Relaxed crystal structures

Be5TiN4 (Pnnm), relaxed in r2SCAN:
{"group": "Pnnm", "cell": {"a": 5.046, "b": 19.912, "c": 2.855}, "sites": [["Ti", "4g", 0.3246, 0.2501, 0], ["N", "4g", 0.6701, 0.0635, 0], ["N", "4g", 0.6413, 0.4382, 0], ["N", "4g", -0.0087, 0.1761, 0], ["N", "4g", -0.0136, 0.3264, 0], ["Be", "4g", 0, 0.0864, 0], ["Be", "4g", -0.0312, 0.4179, 0], ["Be", "4g", 0.6574, 0.1525, 0], ["Be", "4g", 0.6557, 0.3435, 0], ["Be", "4g", 0.3011, 0.4784, 0]]}

Be5TiN4 (Pbcm), relaxed in r2SCAN:
{"group": "Pbcm", "cell": {"a": 5, "b": 19.852, "c": 5.77}, "sites": [["Ti", "4c", 0.3223, 0.25, 0], ["Ti", "4d", 0.8194, 0.2487, 0.25], ["N", "8e", 0.6579, 0.056, -0.0002], ["N", "4d", 0.1829, 0.0593, 0.25], ["N", "4d", 0.1305, 0.4373, 0.25], ["N", "8e", -0.0148, 0.1723, 0.0018], ["N", "4d", 0.4962, 0.1718, 0.25], ["N", "4d", 0.4847, 0.3188, 0.25], ["Be", "8e", 0.3354, 0.0305, 0.9521], ["Be", "4d", 0.8107, 0.4713, 0.25], ["Be", "8e", 0.977, 0.0856, 0.02], ["Be", "4d", 0.5151, 0.0839, 0.25], ["Be", "8e", 0.6446, 0.1532, 0.9824], ["Be", "4d", 0.1632, 0.1575, 0.25], ["Be", "4d", 0.1661, 0.3489, 0.25]]}

Be3N2 (Pmma), no spin, relaxed in r2SCAN:
{"group": "Pmma", "cell": {"a": 5.726, "b": 2.805, "c": 4.156}, "sites": [["N", "2a", 0, 0, 0], ["N", "2f", 0.25, 0.5, 0.4595], ["Be", "2e", 0.25, 0, 0.231], ["Be", "4j", 0.959, 0.5, 0.2505]]}

Ca4TiN4 (Cmcm), relaxed in r2SCAN:
{"group": "Cmcm", "cell": {"a": 9.01, "b": 9.157, "c": 6.99}, "sites": [["Ti", "4c", 0, 0.333, 0.25], ["Ca", "8e", 0.1633, 0, 0], ["Ca", "8g", 0.342, 0.2109, 0.25], ["N", "8f", 0, 0.2078, 0.0143], ["N", "8g", 0.1841, 0.4423, 0.25]]}

Be4TiN4 (P2/c), no spin, relaxed in r2SCAN:
{"group": "P2/c", "cell": {"a": 4.925, "b": 5.764, "c": 4.992, "beta": 89.38}, "sites": [["Ti", "2e", 0, 0.157, 0.25], ["N", "4g", 0.2661, 0.1183, 0.5775], ["N", "4g", 0.2803, 0.6361, 0.5956], ["Be", "4g", 0.6377, 0.1297, 0.5877], ["Be", "4g", 0.6507, 0.6132, 0.5702]]}

Be2TiN2 (P-3m1), no spin, relaxed in r2SCAN:
{"group": "P-3m1", "cell": {"a": 2.872, "c": 5.314}, "sites": [["Be", "2d", "1/3", "2/3", 0.3658], ["Ti", "1a", 0, 0, 0], ["N", "2d", "1/3", "2/3", 0.7109]]}

Al2TiN2 (P-6m2), relaxed in r2SCAN:
{"group": "P-6m2", "cell": {"a": 2.955, "c": 7.267}, "sites": [["Ti", "1a", 0, 0, 0], ["N", "2h", "1/3", "2/3", 0.2012], ["Al", "2i", "2/3", "1/3", 0.3202]]}
